Relaxed structures from a DFT study of the (311) twin boundary in C54 TiSi2

They can include metastable forms and reference structures, such as a clean host or a free molecule. Learned potentials proposed many of the starting structures, and made any amorphous part.

One form of the boundary (64 Si and 32 Ti atoms), relaxed in r2SCAN:
96
Lattice="5.9227 0 0 2.6501 9.1946 0 0 0 25.0167" pbc="T T T"
Si 6.633 7.106 0.062
Si 6.739 3.951 0.438
Ti 2.66 9.036 0.592
Ti 2.747 5.874 0.961
Si 1.928 1.791 1.083
Si 4.697 7.802 1.484
Si 3.791 3.626 1.58
Si 3.868 0.482 1.931
Ti 5.712 5.558 2.135
Ti 5.836 2.407 2.535
Si 7.62 7.531 2.612
Si 1.827 4.315 3.012
Si 0.982 0.165 3.149
Si 3.595 6.173 3.418
Ti 2.845 2.102 3.599
Ti 5.633 8.159 4.085
Si 4.754 3.959 4.22
Si 4.885 0.797 4.37
Si 6.813 5.922 4.641
Si 0.849 2.727 5.099
Ti 2.664 7.854 5.253
Si 4.637 6.286 5.579
Ti 2.776 4.481 5.656
Si 2.75 0.962 5.855
Si 5.711 0.962 6.66
Ti 5.737 4.481 6.859
Si 7.598 6.286 6.935
Ti 5.626 7.854 7.262
Si 3.81 2.727 7.415
Si 3.851 5.922 7.874
Si 1.924 0.797 8.144
Si 1.793 3.959 8.295
Ti 2.671 8.159 8.43
Ti 5.806 2.102 8.916
Si 6.556 6.173 9.096
Si 3.943 0.165 9.365
Si 4.789 4.315 9.503
Si 4.658 7.531 9.903
Ti 2.875 2.407 9.98
Ti 2.75 5.558 10.38
Si 0.906 0.482 10.584
Si 6.753 3.626 10.935
Si 7.658 7.802 11.031
Si 4.889 1.791 11.432
Ti 5.708 5.874 11.554
Ti 5.621 9.036 11.923
Si 3.778 3.951 12.077
Si 3.671 7.106 12.453
Si 1.94 2.088 12.57
Si 1.833 5.243 12.946
Ti 5.913 0.159 13.1
Ti 5.826 3.32 13.469
Si 6.645 7.403 13.591
Si 3.876 1.392 13.992
Si 4.781 5.569 14.088
Si 4.705 8.713 14.439
Ti 2.861 3.636 14.643
Ti 2.737 6.788 15.043
Si 0.953 1.663 15.121
Si 6.746 4.88 15.52
Si 7.591 9.029 15.658
Si 4.978 3.022 15.927
Ti 5.728 7.093 16.107
Ti 2.94 1.036 16.593
Si 3.819 5.235 16.728
Si 3.688 8.397 16.879
Si 1.76 3.273 17.149
Si 7.724 6.467 17.608
Ti 5.909 1.341 17.762
Si 3.936 2.909 18.088
Ti 5.797 4.714 18.164
Si 5.823 8.233 18.363
Si 2.862 8.233 19.168
Si 0.975 2.909 19.444
Ti 2.835 4.714 19.367
Ti 2.947 1.341 19.77
Si 4.763 6.467 19.924
Si 4.722 3.273 20.382
Si 6.649 8.397 20.653
Si 6.78 5.235 20.803
Ti 5.901 1.036 20.938
Ti 2.767 7.093 21.424
Si 2.017 3.022 21.605
Si 4.63 9.029 21.874
Si 3.784 4.88 22.011
Si 3.915 1.663 22.411
Ti 5.698 6.788 22.488
Ti 5.823 3.636 22.888
Si 7.667 8.713 23.092
Si 1.82 5.569 23.443
Si 0.915 1.392 23.54
Si 3.683 7.403 23.94
Ti 2.864 3.32 24.062
Ti 2.951 0.159 24.431
Si 4.795 5.243 24.585
Si 4.901 2.088 24.961

One form of the boundary (64 Si and 32 Ti atoms), relaxed in r2SCAN:
96
Lattice="5.9227 0 0 2.6501 9.1946 0 0 0 25.0169" pbc="T T T"
Si 6.633 7.104 0.067
Si 6.739 3.949 0.444
Ti 2.66 9.033 0.597
Ti 2.746 5.872 0.966
Si 1.928 1.789 1.089
Si 4.696 7.799 1.489
Si 3.791 3.624 1.586
Si 3.866 0.48 1.935
Ti 5.712 5.556 2.14
Ti 5.836 2.405 2.54
Si 7.619 7.529 2.618
Si 1.826 4.312 3.019
Si 0.984 0.163 3.153
Si 3.594 6.17 3.425
Ti 2.843 2.099 3.605
Ti 5.633 8.157 4.09
Si 4.756 3.956 4.227
Si 4.889 0.796 4.37
Si 6.811 5.92 4.647
Si 0.847 2.722 5.111
Ti 2.662 7.852 5.258
Si 4.636 6.287 5.585
Ti 2.776 4.48 5.661
Si 2.784 0.967 5.867
Si 5.674 0.956 6.672
Ti 5.737 4.482 6.865
Si 7.599 6.284 6.941
Ti 5.628 7.856 7.267
Si 3.811 2.734 7.427
Si 3.853 5.924 7.88
Si 1.92 0.798 8.144
Si 1.791 3.962 8.303
Ti 2.671 8.16 8.436
Ti 5.808 2.105 8.921
Si 6.557 6.175 9.102
Si 3.941 0.168 9.369
Si 4.789 4.317 9.511
Si 4.659 7.534 9.909
Ti 2.875 2.408 9.985
Ti 2.75 5.561 10.386
Si 0.907 0.484 10.589
Si 6.753 3.628 10.941
Si 7.658 7.805 11.036
Si 4.89 1.793 11.437
Ti 5.709 5.877 11.56
Ti 5.622 9.038 11.929
Si 3.778 3.954 12.083
Si 3.672 7.108 12.459
Si 1.94 2.09 12.576
Si 1.834 5.245 12.952
Ti 5.913 0.161 13.106
Ti 5.826 3.323 13.475
Si 6.645 7.405 13.597
Si 3.877 1.395 13.997
Si 4.782 5.571 14.095
Si 4.706 8.715 14.444
Ti 2.861 3.639 14.649
Ti 2.737 6.79 15.048
Si 0.953 1.666 15.126
Si 6.747 4.883 15.527
Si 7.589 9.032 15.662
Si 4.979 3.025 15.933
Ti 5.73 7.096 16.114
Ti 2.94 1.037 16.599
Si 3.817 5.238 16.736
Si 3.684 8.399 16.878
Si 1.761 3.275 17.156
Si 7.726 6.473 17.62
Ti 5.911 1.342 17.767
Si 3.936 2.908 18.094
Ti 5.797 4.715 18.17
Si 5.789 8.228 18.376
Si 2.899 8.239 19.18
Si 0.974 2.91 19.45
Ti 2.835 4.712 19.373
Ti 2.945 1.339 19.775
Si 4.762 6.461 19.936
Si 4.72 3.271 20.388
Si 6.652 8.396 20.653
Si 6.781 5.232 20.812
Ti 5.902 1.035 20.944
Ti 2.765 7.09 21.43
Si 2.016 3.019 21.611
Si 4.632 9.027 21.878
Si 3.783 4.877 22.019
Si 3.914 1.661 22.417
Ti 5.698 6.786 22.494
Ti 5.823 3.634 22.894
Si 7.666 8.711 23.097
Si 1.819 5.567 23.449
Si 0.915 1.389 23.545
Si 3.683 7.401 23.946
Ti 2.864 3.318 24.068
Ti 2.951 0.157 24.437
Si 4.794 5.241 24.591
Si 4.901 2.086 24.967

One form of the boundary (128 Si and 64 Ti atoms), relaxed in r2SCAN:
192
Lattice="11.8455 0 0 -3.2726 9.1946 0 0 0 24.9456" pbc="T T T"
Si 2.094 8.541 0.313
Si 8.023 8.549 0.337
Ti 1.302 4.436 0.433
Ti 7.208 4.422 0.493
Ti 1.387 1.264 0.826
Ti 7.291 1.242 0.852
Si 3.214 6.392 0.952
Si 9.118 6.382 0.969
Si 3.336 3.179 1.33
Si 9.245 3.184 1.38
Si -0.843 8.208 1.434
Si 5.078 8.199 1.499
Si -0.768 5.071 1.775
Si 5.137 5.062 1.83
Ti 4.353 0.946 2.015
Ti 10.268 0.957 2.051
Ti 1.203 6.992 2.382
Si 0.332 2.928 2.479
Si 6.251 2.911 2.499
Ti 7.112 6.98 2.451
Si -2.805 8.897 2.881
Si 3.114 8.895 2.911
Si 8.168 4.743 3.041
Si 2.298 4.761 2.957
Si 8.115 1.55 3.315
Si 2.242 1.581 3.266
Ti -1.787 6.682 3.451
Ti 4.141 6.668 3.544
Ti 4.23 3.469 3.917
Ti 10.176 3.599 3.98
Si 0.279 5.375 4.145
Si 0.123 8.52 4.077
Si 6.031 8.511 4.172
Si 6.162 5.293 4.277
Si -0.404 1.346 4.525
Si 5.393 1.27 4.599
Si 8.047 7.335 5.013
Si 2.167 7.364 4.951
Ti 1.371 3.282 5.089
Ti 7.128 3.067 5.252
Si 9.258 1.668 5.391
Si 3.212 1.592 5.462
Si 3.35 5.184 5.534
Ti -1.839 8.967 5.541
Ti 4.046 9.158 5.547
Si -1.389 5.836 5.808
Si 8.168 5.153 6.114
Si 1.038 5.544 6.507
Si 5.823 5.158 6.719
Ti 1.128 8.981 6.674
Ti 7.124 9.147 6.73
Si 0.456 1.691 6.803
Ti 4.26 3.226 7.092
Ti 10.269 3.289 7.077
Si 5.208 7.472 7.184
Si -0.797 7.463 7.456
Si 8.475 1.4 7.647
Si 6.109 1.509 7.625
Si 2.621 1.322 7.826
Si 3.244 5.365 8.007
Si 9.344 5.449 8.146
Si 3.131 8.391 8.064
Ti 7.358 3.674 8.246
Si -2.819 8.567 8.22
Ti 1.374 3.555 8.3
Ti 7.15 6.661 8.644
Ti 1.253 6.711 8.792
Si 11.194 1.608 8.937
Si 5.259 4.705 9.233
Si -0.558 4.775 9.291
Si 6.148 8.916 9.305
Si 0.309 8.977 9.413
Si 3.462 2.907 9.685
Si 9.293 2.945 9.753
Ti 4.243 6.989 9.814
Ti -1.651 7.044 9.893
Ti 7.379 0.97 10.145
Ti 1.466 0.97 10.257
Si 2.276 5.024 10.427
Si 8.181 5.099 10.422
Si 6.342 3.16 10.818
Si 8.101 8.222 10.77
Si 2.237 8.288 10.75
Si 0.456 3.196 10.92
Si 6.254 6.404 11.247
Si 0.375 6.42 11.304
Ti 10.348 1.279 11.395
Ti 4.42 1.287 11.452
Ti 4.342 4.444 11.782
Ti -1.582 4.458 11.774
Si 5.142 8.565 11.88
Si -0.762 8.568 11.952
Si 2.396 2.53 12.313
Si 8.309 2.52 12.26
Si 3.297 6.698 12.4
Si 9.238 6.712 12.422
Si 0.55 0.645 12.81
Si 6.479 0.653 12.785
Ti 7.271 4.758 12.906
Ti 1.365 4.772 12.966
Ti 7.186 7.93 13.299
Ti 1.282 7.953 13.325
Si -0.545 2.813 13.441
Si 5.359 2.802 13.425
Si 5.237 6.016 13.803
Si 9.416 0.987 13.907
Si -0.672 6.01 13.852
Si 3.494 0.995 13.971
Si 9.341 4.124 14.248
Si 3.436 4.133 14.302
Ti -1.695 8.237 14.524
Ti 4.219 8.248 14.487
Ti 1.461 2.215 14.923
Ti 7.37 2.202 14.854
Si 2.321 6.284 14.972
Si 8.241 6.266 14.952
Si 5.458 0.3 15.384
Si 11.378 0.298 15.354
Si 6.275 4.434 15.43
Si 0.405 4.451 15.513
Si 6.33 7.614 15.739
Si 0.458 7.645 15.788
Ti 10.36 2.512 15.924
Ti 4.431 2.527 16.017
Ti 4.343 5.725 16.39
Si 8.45 0.674 16.549
Ti -1.603 5.595 16.453
Si 2.542 0.683 16.645
Si 8.293 3.82 16.618
Si 2.411 3.901 16.75
Si 8.977 7.849 16.998
Si 3.179 7.925 17.072
Si 6.405 1.83 17.423
Si 0.526 1.86 17.486
Ti 7.202 5.913 17.562
Ti 1.445 6.127 17.725
Si -0.685 7.526 17.864
Si 5.361 7.603 17.935
Ti 4.527 0.037 18.019
Ti 10.412 0.228 18.014
Si 5.223 4.01 18.007
Si 9.962 3.358 18.281
Si 0.404 4.042 18.587
Si 7.534 3.651 18.98
Ti 7.445 0.214 19.147
Ti 1.449 0.047 19.203
Si 2.75 4.037 19.192
Si 8.117 7.504 19.276
Ti -1.696 5.906 19.549
Ti 4.313 5.968 19.565
Si 3.365 1.722 19.657
Si 9.37 1.731 19.929
Si 2.464 7.686 20.098
Si 0.098 7.795 20.12
Si 5.952 7.873 20.299
Si 5.442 0.803 20.536
Si 5.329 3.83 20.48
Si -0.772 3.746 20.619
Si 11.392 0.627 20.693
Ti 1.215 5.52 20.718
Ti 7.199 5.639 20.773
Ti 1.423 2.534 21.116
Ti 7.32 2.483 21.265
Si -2.621 7.587 21.41
Si 3.314 4.49 21.706
Si 2.425 0.278 21.777
Si 9.131 4.419 21.763
Si 8.264 0.217 21.886
Si -0.721 6.25 22.226
Si 5.111 6.288 22.158
Ti 4.329 2.206 22.286
Ti 10.224 2.15 22.366
Ti 1.194 8.224 22.618
Ti 7.107 8.225 22.73
Si 0.391 4.095 22.895
Si 6.297 4.17 22.899
Si 6.336 0.907 23.223
Si 0.472 0.973 23.243
Si 2.231 6.034 23.291
Si 8.117 5.998 23.393
Si 2.319 2.79 23.72
Si 8.198 2.775 23.777
Ti -1.775 7.916 23.868
Ti 4.152 7.907 23.925
Ti 10.155 4.737 24.246
Ti 4.231 4.751 24.255
Si 3.431 0.629 24.352
Si 9.335 0.627 24.425
Si 0.264 6.674 24.733
Si 6.176 6.665 24.786
Si -0.665 2.483 24.895
Si 5.275 2.497 24.873

One form of the boundary (64 Si and 32 Ti atoms), relaxed in r2SCAN:
96
Lattice="5.9227 0 0 2.6501 9.1946 0 0 0 24.9758" pbc="T T T"
Si 4.838 3.518 0.05
Si 4.945 0.343 0.421
Si 6.704 5.363 0.539
Si 0.865 2.214 0.923
Ti 2.696 7.304 1.061
Ti 2.824 4.133 1.467
Si 1.957 0.06 1.583
Si 4.752 6.062 1.942
Si 3.856 1.873 2.064
Si 6.537 7.934 2.427
Ti 5.745 3.811 2.623
Ti 5.873 0.666 3.062
Si 1.79 5.794 3.06
Si 1.91 2.527 3.427
Si 3.665 7.631 3.571
Si 3.716 4.494 4.08
Ti 2.866 0.347 4.208
Ti 5.643 6.34 4.458
Si 4.767 2.252 4.692
Si 6.886 4.195 4.841
Si 7.58 8.154 4.809
Si 0.862 1.036 5.968
Ti 2.774 2.87 5.968
Ti 2.66 6.017 5.968
Si 4.481 7.927 5.968
Si 6.886 4.195 7.095
Si 7.58 8.154 7.127
Si 4.767 2.252 7.244
Ti 5.643 6.34 7.478
Ti 2.866 0.347 7.728
Si 3.716 4.494 7.856
Si 3.665 7.631 8.365
Si 1.91 2.527 8.509
Ti 5.873 0.666 8.874
Si 1.79 5.794 8.876
Ti 5.745 3.811 9.313
Si 6.537 7.934 9.509
Si 3.856 1.873 9.872
Si 4.752 6.062 9.994
Si 1.957 0.06 10.353
Ti 2.824 4.133 10.47
Ti 2.696 7.304 10.875
Si 0.865 2.214 11.014
Si 6.704 5.363 11.398
Si 4.945 0.343 11.516
Si 4.838 3.518 11.886
Ti 5.662 7.612 12.022
Ti 2.911 1.582 12.402
Si 3.735 5.676 12.538
Si 3.628 8.851 12.908
Si 1.869 3.831 13.026
Si 7.708 6.981 13.41
Ti 5.877 1.891 13.549
Ti 5.748 5.062 13.955
Si 6.616 9.135 14.071
Si 3.821 3.132 14.43
Si 4.717 7.322 14.552
Si 2.036 1.26 14.915
Ti 2.828 5.384 15.111
Si 6.783 3.4 15.548
Ti 2.7 8.529 15.55
Si 6.663 6.667 15.915
Si 4.908 1.564 16.059
Si 4.857 4.7 16.568
Ti 5.707 8.847 16.696
Ti 2.93 2.855 16.946
Si 3.806 6.943 17.18
Si 0.993 1.041 17.297
Si 1.687 4.999 17.329
Si 4.092 1.268 18.456
Ti 5.913 3.178 18.456
Ti 5.799 6.325 18.456
Si 7.711 8.159 18.456
Si 0.993 1.041 19.615
Si 1.687 4.999 19.583
Si 3.806 6.943 19.732
Ti 2.93 2.855 19.966
Ti 5.707 8.847 20.216
Si 4.857 4.7 20.344
Si 4.908 1.564 20.853
Si 6.663 6.667 20.997
Si 6.783 3.4 21.364
Ti 2.7 8.529 21.362
Ti 2.828 5.384 21.801
Si 2.036 1.26 21.997
Si 4.717 7.322 22.36
Si 3.821 3.132 22.482
Si 6.616 9.135 22.841
Ti 5.748 5.062 22.957
Ti 5.877 1.891 23.363
Si 7.708 6.981 23.501
Si 1.869 3.831 23.886
Si 3.628 8.851 24.004
Si 3.735 5.676 24.374
Ti 2.911 1.582 24.51
Ti 5.662 7.612 24.89

One form of the boundary (128 Si and 64 Ti atoms), relaxed in r2SCAN:
192
Lattice="11.8455 0 0 -3.2726 9.1946 0 0 0 24.9407" pbc="T T T"
Si -1.146 5.312 0.035
Si 4.786 5.309 0.065
Si 4.883 2.153 0.44
Si 10.801 2.139 0.461
Si 0.703 7.168 0.533
Si 6.625 7.159 0.568
Si 0.806 4.022 0.919
Si 6.737 4.01 0.953
Ti 2.653 9.099 1.083
Ti 8.564 9.098 1.097
Ti 2.753 5.942 1.452
Ti 8.666 5.931 1.457
Si 1.927 1.868 1.57
Si 7.835 1.85 1.615
Si -1.234 7.862 1.954
Si 4.689 7.862 2.007
Si 3.805 3.704 2.07
Si 9.7 3.683 2.085
Si 3.855 0.52 2.42
Si 9.781 0.541 2.481
Ti -0.229 5.617 2.595
Ti 5.703 5.624 2.637
Ti -0.101 2.479 3.024
Ti 5.807 2.474 3.045
Si 1.715 7.564 3.095
Si 7.624 7.59 3.138
Si 1.856 4.405 3.443
Si 7.759 4.369 3.516
Si 0.975 0.236 3.64
Si 6.849 0.217 3.623
Si 9.523 6.248 3.916
Ti 2.854 2.191 4.066
Si 3.678 6.265 4.082
Ti 8.754 2.132 4.213
Ti -0.31 8.148 4.511
Ti 5.601 8.194 4.625
Si -1.242 4.031 4.701
Si 4.789 0.841 4.844
Si 4.763 4.092 4.752
Si 10.834 0.81 4.914
Si 6.619 5.847 5.086
Si 0.912 5.945 5.058
Si 0.837 2.922 5.423
Si 6.76 2.926 5.585
Ti 2.563 7.936 5.69
Ti 8.744 7.892 5.752
Si 7.669 0.729 6.081
Ti 2.761 4.494 6.14
Si -1.232 6.281 6.078
Si 2.501 0.837 6.244
Ti 8.639 4.645 6.173
Si 0.211 1.287 7.018
Si 4.653 7.595 7.118
Si 5.469 0.803 7.189
Si 6.955 6.879 7.21
Ti 9.828 0.232 7.338
Ti -0.159 4.449 7.323
Ti 5.713 4.601 7.305
Si 1.625 6.275 7.352
Si 3.829 2.728 7.837
Si 9.726 2.791 7.76
Ti -0.277 7.848 7.772
Si 9.636 5.885 8.267
Si 3.699 5.715 8.365
Si 7.725 0.641 8.568
Si 1.976 0.794 8.65
Si 7.742 3.971 8.673
Si 1.787 3.886 8.764
Ti 2.629 8.017 8.918
Ti 8.622 8.158 8.905
Ti -0.139 2.023 9.366
Ti 5.797 2.062 9.36
Si 6.627 6.088 9.485
Si 0.64 6.099 9.554
Si 3.962 0.116 9.883
Si 9.883 0.058 9.941
Si -1.148 4.263 9.896
Si 4.819 4.293 9.965
Ti 8.786 2.323 10.369
Si 4.639 7.419 10.407
Si -1.257 7.459 10.351
Ti 2.892 2.351 10.466
Ti 8.686 5.501 10.812
Ti 2.742 5.475 10.859
Si 6.824 0.407 11.021
Si 0.92 0.434 11.061
Si 0.815 3.559 11.382
Si 6.781 3.568 11.36
Si 1.735 7.716 11.513
Si 7.684 7.725 11.504
Si 4.9 1.736 11.898
Si 10.808 1.723 11.879
Ti -0.211 5.814 12.026
Ti 5.735 5.806 12.011
Ti -0.287 8.977 12.41
Ti 5.621 8.968 12.369
Si 3.787 3.886 12.536
Si 9.718 3.882 12.506
Si 3.69 7.041 12.911
Si -2.228 7.056 12.931
Si 1.948 2.035 13.039
Si 7.87 2.027 13.003
Si 1.836 5.184 13.424
Si 7.767 5.173 13.39
Ti 0.009 0.097 13.567
Ti 5.92 0.095 13.553
Ti -0.093 3.264 13.928
Ti 5.82 3.253 13.922
Si 6.646 7.326 14.041
Si 0.738 7.344 14.086
Si 9.807 1.332 14.424
Si 3.884 1.332 14.477
Si 4.768 5.491 14.54
Si -1.127 5.512 14.556
Si 4.718 8.675 14.891
Si -1.208 8.653 14.952
Ti 2.87 3.57 15.108
Ti 8.801 3.577 15.066
Ti 2.765 6.721 15.515
Ti 8.674 6.716 15.494
Si 0.949 1.605 15.609
Si 6.858 1.631 15.565
Si 6.717 4.789 15.913
Si 0.814 4.825 15.987
Si 1.724 8.977 16.093
Si 7.598 8.959 16.11
Si -0.95 2.947 16.387
Ti 5.719 7.003 16.537
Si 4.895 2.929 16.553
Ti -0.181 7.062 16.683
Ti 8.883 1.046 16.981
Ti 2.972 1 17.096
Si 3.81 5.103 17.222
Si 9.815 5.163 17.172
Si 3.784 8.353 17.314
Si -2.261 8.385 17.384
Si 7.661 3.25 17.529
Si 1.953 3.347 17.557
Si 7.736 6.272 17.893
Si 1.813 6.268 18.056
Ti -0.172 1.302 18.222
Ti 6.01 1.258 18.16
Si 9.805 2.913 18.548
Ti -0.066 4.55 18.643
Ti 5.812 4.701 18.611
Si 0.904 8.466 18.551
Si 6.072 8.357 18.714
Si 8.362 7.907 19.489
Si 3.92 1.6 19.588
Si 1.618 2.315 19.681
Si 3.104 8.391 19.659
Si 6.948 2.919 19.822
Ti 2.86 4.594 19.775
Ti 8.732 4.746 19.793
Ti -1.256 8.963 19.808
Ti 8.85 1.347 20.242
Si -1.153 6.404 20.23
Si 4.744 6.466 20.307
Si -1.063 3.31 20.737
Si 4.874 3.48 20.836
Si 0.848 8.554 21.038
Si 0.831 5.223 21.143
Si 6.597 8.4 21.121
Si 6.785 5.308 21.235
Ti -0.05 1.036 21.375
Ti 5.944 1.178 21.388
Ti 2.776 7.133 21.831
Ti 8.712 7.172 21.837
Si 1.946 3.106 21.955
Si 7.933 3.096 22.024
Si 3.754 4.902 22.435
Si 9.721 4.932 22.366
Si -1.31 9.136 22.411
Si 4.611 9.078 22.353
Si 9.83 1.736 22.821
Ti -0.213 6.871 22.839
Si 3.934 1.776 22.877
Ti 5.681 6.843 22.936
Ti -0.113 3.694 23.283
Ti 5.831 3.719 23.329
Si 1.749 8.788 23.491
Si 7.653 8.76 23.532
Si 1.792 5.627 23.831
Si 7.758 5.636 23.853
Si 0.889 1.469 23.975
Si 6.838 1.479 23.983
Si -2.235 7.472 24.349
Si 3.672 7.459 24.368
Ti 2.838 3.388 24.482
Ti 8.784 3.38 24.496
Ti 2.952 0.227 24.839
Ti 8.86 0.218 24.881

One form of the boundary (72 Si and 36 Ti atoms), relaxed in r2SCAN:
108
Lattice="5.9227 0 0 2.6501 9.1946 0 0 0 28.115" pbc="T T T"
Ti 5.7 8.752 0.276
Si 4.857 4.642 0.363
Si 4.95 1.471 0.808
Si 6.702 6.493 0.871
Si 6.806 3.316 1.231
Ti 2.691 8.417 1.435
Ti 2.837 5.279 1.796
Si 2.001 1.181 1.961
Si 4.764 7.233 2.304
Si 3.882 3.015 2.443
Ti 5.765 4.964 2.847
Si 6.597 9.059 2.859
Ti 5.934 1.88 3.44
Si 7.621 6.852 3.483
Si 1.914 3.713 3.662
Si 3.597 8.717 3.993
Si 3.719 5.705 4.247
Ti 2.826 1.464 4.516
Ti 5.646 7.366 4.948
Si 5.5 4.064 5.169
Si 5.026 0.461 5.425
Si 3.068 3.832 5.835
Si 0.768 2.12 5.978
Ti 2.59 7.219 6.057
Si 4.338 8.985 6.49
Si 6.575 5.614 6.74
Si 6.52 8.516 7.132
Si 4.576 6.705 7.495
Ti 2.815 1.842 7.57
Si 4.811 3.413 7.586
Ti 5.855 0.763 8.036
Ti 2.699 4.976 8.16
Si 0.979 3.148 8.748
Si 7.751 7.265 8.794
Ti 5.685 5.3 9.262
Ti 5.534 8.392 9.579
Si 4.139 1.395 9.764
Si 3.733 3.687 9.981
Si 1.702 1.335 10.198
Si 3.654 6.529 10.227
Si 1.707 4.697 10.753
Ti 2.534 8.759 10.855
Ti 5.763 2.709 11.213
Si 6.564 6.864 11.362
Si 4.761 4.983 11.916
Si 3.79 0.66 11.966
Si 4.57 8.121 12.26
Ti 2.774 3.008 12.363
Ti 2.68 6.189 12.769
Si 0.826 1.085 12.925
Si 6.687 4.254 13.307
Si 7.608 8.397 13.48
Si 4.813 2.393 13.801
Ti 5.643 6.51 13.931
Ti 2.873 0.442 14.333
Si 3.716 4.552 14.421
Si 1.871 2.702 14.928
Si 3.623 7.724 14.865
Si 1.767 5.878 15.289
Ti 5.882 0.778 15.492
Ti 5.735 3.915 15.854
Si 6.572 8.014 16.019
Si 3.809 1.962 16.362
Si 4.691 6.179 16.5
Si 1.976 0.136 16.917
Ti 2.808 4.231 16.905
Si 0.952 2.342 17.54
Ti 2.639 7.315 17.498
Si 6.659 5.482 17.719
Si 4.976 0.477 18.05
Si 4.854 3.49 18.304
Ti 5.747 7.73 18.573
Ti 2.927 1.829 19.006
Si 3.073 5.13 19.226
Si 3.547 8.733 19.482
Si 5.505 5.363 19.892
Si 7.805 7.075 20.035
Ti 5.983 1.976 20.114
Si 4.235 0.209 20.547
Si 1.998 3.581 20.797
Si 2.053 0.678 21.189
Si 3.997 2.489 21.552
Si 3.762 5.782 21.643
Ti 5.757 7.353 21.627
Ti 2.718 8.432 22.093
Ti 5.874 4.219 22.217
Si 7.594 6.046 22.805
Si 0.822 1.93 22.851
Ti 2.888 3.894 23.32
Ti 3.039 0.802 23.636
Si 4.434 7.799 23.822
Si 4.84 5.508 24.038
Si 4.919 2.665 24.284
Si 6.871 7.86 24.255
Si 6.866 4.497 24.81
Ti 6.039 0.435 24.912
Ti 2.81 6.486 25.271
Si 2.009 2.33 25.42
Si 3.812 4.212 25.973
Si 4.783 8.535 26.024
Si 4.003 1.073 26.318
Ti 5.799 6.187 26.421
Ti 5.893 3.006 26.826
Si 7.747 8.109 26.982
Si 1.886 4.94 27.364
Si 0.965 0.798 27.537
Si 3.76 6.802 27.859
Ti 2.93 2.684 27.989

The cleaved cell (64 Si and 32 Ti atoms), relaxed in r2SCAN:
96
Lattice="5.9227 0 0 2.6501 9.1946 0 0 0 38.0167" pbc="T T F"
Si 7.604 6.391 6.933
Ti 5.76 4.711 7.22
Si 4.253 0.795 7.462
Ti 5.66 7.809 7.626
Si 3.873 3.125 7.677
Si 3.801 6.033 7.979
Si 1.88 0.767 8.323
Si 1.739 3.872 8.503
Ti 2.627 8.188 8.663
Ti 5.803 2.073 9.116
Si 6.656 6.155 9.257
Si 4.873 4.372 9.709
Si 3.895 0.08 9.767
Si 4.698 7.511 10.112
Ti 2.933 2.413 10.195
Ti 2.795 5.543 10.596
Si 0.943 0.469 10.796
Si 6.786 3.615 11.136
Si 7.717 7.779 11.314
Si 4.931 1.792 11.668
Ti 5.752 5.87 11.808
Ti 5.639 9.016 12.191
Si 3.814 3.944 12.314
Si 3.72 7.099 12.711
Si 1.978 2.09 12.791
Si 1.868 5.225 13.187
Ti 5.955 0.154 13.34
Ti 5.865 3.314 13.709
Si 6.688 7.389 13.841
Si 3.912 1.384 14.23
Si 4.817 5.554 14.335
Si 4.744 8.708 14.691
Ti 2.902 3.628 14.88
Ti 2.776 6.777 15.288
Si 0.994 1.658 15.36
Si 6.785 4.867 15.76
Si 7.633 9.025 15.899
Si 5.017 3.013 16.166
Ti 5.771 7.081 16.355
Ti 2.978 1.027 16.839
Si 3.857 5.223 16.974
Si 3.728 8.387 17.123
Si 1.804 3.264 17.392
Si 7.765 6.459 17.854
Ti 5.955 1.333 18.005
Si 3.981 2.899 18.33
Ti 5.839 4.704 18.407
Si 5.864 8.227 18.606
Si 2.902 8.227 19.411
Ti 2.878 4.704 19.61
Si 1.019 2.899 19.687
Ti 2.993 1.333 20.012
Si 4.804 6.459 20.163
Si 4.766 3.264 20.625
Si 6.689 8.387 20.893
Si 6.818 5.223 21.043
Ti 5.94 1.027 21.178
Ti 2.81 7.081 21.662
Si 2.056 3.013 21.851
Si 4.672 9.025 22.118
Si 3.824 4.867 22.256
Si 3.955 1.658 22.656
Ti 5.737 6.777 22.728
Ti 5.863 3.628 23.137
Si 7.706 8.708 23.325
Si 1.855 5.554 23.681
Si 0.951 1.384 23.787
Si 3.726 7.389 24.176
Ti 2.903 3.314 24.308
Ti 2.994 0.154 24.676
Si 4.829 5.225 24.829
Si 4.939 2.09 25.226
Si 6.682 7.099 25.306
Si 6.776 3.944 25.702
Ti 2.678 9.016 25.826
Ti 2.791 5.87 26.208
Si 1.969 1.792 26.349
Si 4.755 7.779 26.703
Si 3.825 3.615 26.881
Si 3.904 0.469 27.221
Ti 5.756 5.543 27.421
Ti 5.894 2.413 27.822
Si 7.66 7.511 27.904
Si 0.934 0.08 28.25
Si 1.912 4.372 28.308
Si 3.695 6.155 28.76
Ti 2.842 2.073 28.9
Ti 5.588 8.188 29.354
Si 4.7 3.872 29.514
Si 4.841 0.767 29.694
Si 6.762 6.033 30.037
Si 0.912 3.125 30.34
Ti 2.699 7.809 30.391
Si 1.292 0.795 30.555
Ti 2.799 4.711 30.797
Si 4.642 6.391 31.084
